Relaxed structures: BiOCl on Mo0.5W0.5S2

In the stack, the two sheets are strained by up to about 3% to share a cell.

The stack (Bi30Cl30Mo12O30S48W12), relaxed in r2SCAN+rVV10:
162
Lattice="11.2769 0 0 0 19.148 0 0 0 25.7699" pbc="T T F"
S 3.757 0 7.013
S 9.39 0 7.023
S 0.945 1.595 7.013
S 6.587 1.595 7.018
S 3.757 3.192 7.013
S 9.391 3.192 7.025
S 0.941 4.786 7.012
S 6.585 4.787 7.017
S 3.758 6.382 7.011
S 9.392 6.382 7.025
S 0.939 7.979 7.015
S 6.587 7.978 7.021
S 3.759 9.574 7.009
S 9.393 9.574 7.022
S 0.94 11.169 7.015
S 6.587 11.169 7.02
S 3.758 12.765 7.013
S 9.392 12.766 7.025
S 0.943 14.361 7.012
S 6.585 14.36 7.017
S 3.757 15.955 7.015
S 9.39 15.956 7.025
S 0.946 17.552 7.012
S 6.587 17.552 7.018
W 2.804 7.979 8.548
W 2.805 11.168 8.549
Mo 0.003 -0.001 8.557
Mo 5.639 0 8.558
W 2.81 1.596 8.555
W 8.444 1.596 8.57
Mo 0.004 3.189 8.56
Mo 5.641 3.191 8.559
W 2.805 4.788 8.551
W 8.444 4.787 8.568
Mo 0.004 6.381 8.563
Mo 5.642 6.382 8.561
W 8.445 7.978 8.568
Mo 0.004 9.574 8.564
Mo 5.641 9.574 8.561
W 8.445 11.169 8.568
Mo 0.004 12.767 8.562
Mo 5.641 12.765 8.561
W 2.807 14.359 8.553
W 8.444 14.36 8.569
Mo 0.004 15.957 8.559
Mo 5.64 15.956 8.559
W 2.81 17.552 8.556
W 8.444 17.552 8.57
S 3.754 0.001 10.103
S 9.397 0 10.114
S 0.953 1.59 10.095
S 6.576 1.592 10.105
S 3.752 3.199 10.095
S 9.397 3.193 10.11
S 0.95 4.781 10.104
S 6.578 4.783 10.111
S 3.749 6.386 10.086
S 9.399 6.383 10.107
S 0.952 7.977 10.107
S 6.579 7.978 10.114
S 3.749 9.571 10.087
S 9.398 9.573 10.108
S 0.952 11.173 10.105
S 6.579 11.171 10.112
S 3.75 12.759 10.091
S 9.398 12.763 10.109
S 0.95 14.367 10.1
S 6.577 14.364 10.109
S 3.753 15.951 10.1
S 9.397 15.954 10.113
S 0.953 17.554 10.093
S 6.576 17.553 10.103
Cl 0.302 2.092 13.429
Cl 4.073 2.073 13.418
Cl 7.835 2.086 13.416
Cl 0.307 5.922 13.416
Cl 4.075 5.903 13.434
Cl 7.828 5.915 13.413
Cl 0.308 9.74 13.412
Cl 4.077 9.748 13.44
Cl 7.826 9.743 13.412
Cl 0.304 13.562 13.423
Cl 4.075 13.586 13.426
Cl 7.832 13.571 13.414
Cl 0.3 17.399 13.433
Cl 4.072 17.406 13.413
Cl 7.838 17.402 13.417
Bi 2.191 0.171 14.821
Bi 5.948 0.171 14.819
Bi 9.706 0.17 14.819
Bi 2.189 4.001 14.821
Bi 5.95 4.001 14.819
Bi 9.707 3.999 14.818
Bi 2.187 7.83 14.822
Bi 5.951 7.83 14.82
Bi 9.708 7.83 14.817
Bi 2.188 11.659 14.822
Bi 5.951 11.659 14.82
Bi 9.707 11.661 14.817
Bi 2.191 15.489 14.821
Bi 5.949 15.489 14.819
Bi 9.706 15.49 14.818
O 0.311 0.171 16.12
O 4.07 0.17 16.119
O 7.829 0.171 16.12
O 2.191 2.085 16.095
O 5.95 2.085 16.096
O 9.708 2.087 16.097
O 0.312 4.001 16.119
O 4.07 3.999 16.119
O 7.829 4 16.119
O 2.19 5.915 16.095
O 5.951 5.914 16.096
O 9.709 5.917 16.096
O 0.312 7.83 16.119
O 4.07 7.829 16.12
O 7.829 7.83 16.119
O 2.189 9.745 16.095
O 5.951 9.745 16.097
O 9.709 9.744 16.096
O 0.312 11.659 16.119
O 4.07 11.661 16.12
O 7.829 11.659 16.119
O 2.19 13.575 16.095
O 5.95 13.576 16.096
O 9.708 13.573 16.096
O 0.311 15.488 16.12
O 4.07 15.49 16.119
O 7.829 15.489 16.12
O 2.191 17.404 16.095
O 5.949 17.404 16.096
O 9.708 17.404 16.097
Bi 0.309 2.085 17.396
Bi 4.07 2.086 17.397
Bi 7.828 2.085 17.396
Bi 0.309 5.915 17.397
Bi 4.07 5.916 17.396
Bi 7.829 5.915 17.396
Bi 0.309 9.745 17.397
Bi 4.07 9.745 17.396
Bi 7.829 9.745 17.396
Bi 0.309 13.575 17.396
Bi 4.07 13.574 17.396
Bi 7.828 13.574 17.396
Bi 0.309 17.404 17.396
Bi 4.07 17.404 17.397
Bi 7.828 17.404 17.396
Cl 2.19 0.169 18.802
Cl 5.949 0.169 18.802
Cl 9.709 0.169 18.802
Cl 2.191 3.999 18.802
Cl 5.949 3.999 18.802
Cl 9.709 3.999 18.802
Cl 2.191 7.828 18.802
Cl 5.949 7.829 18.802
Cl 9.709 7.829 18.802
Cl 2.191 11.658 18.802
Cl 5.949 11.658 18.802
Cl 9.709 11.658 18.802
Cl 2.19 15.488 18.802
Cl 5.949 15.488 18.802
Cl 9.709 15.488 18.802
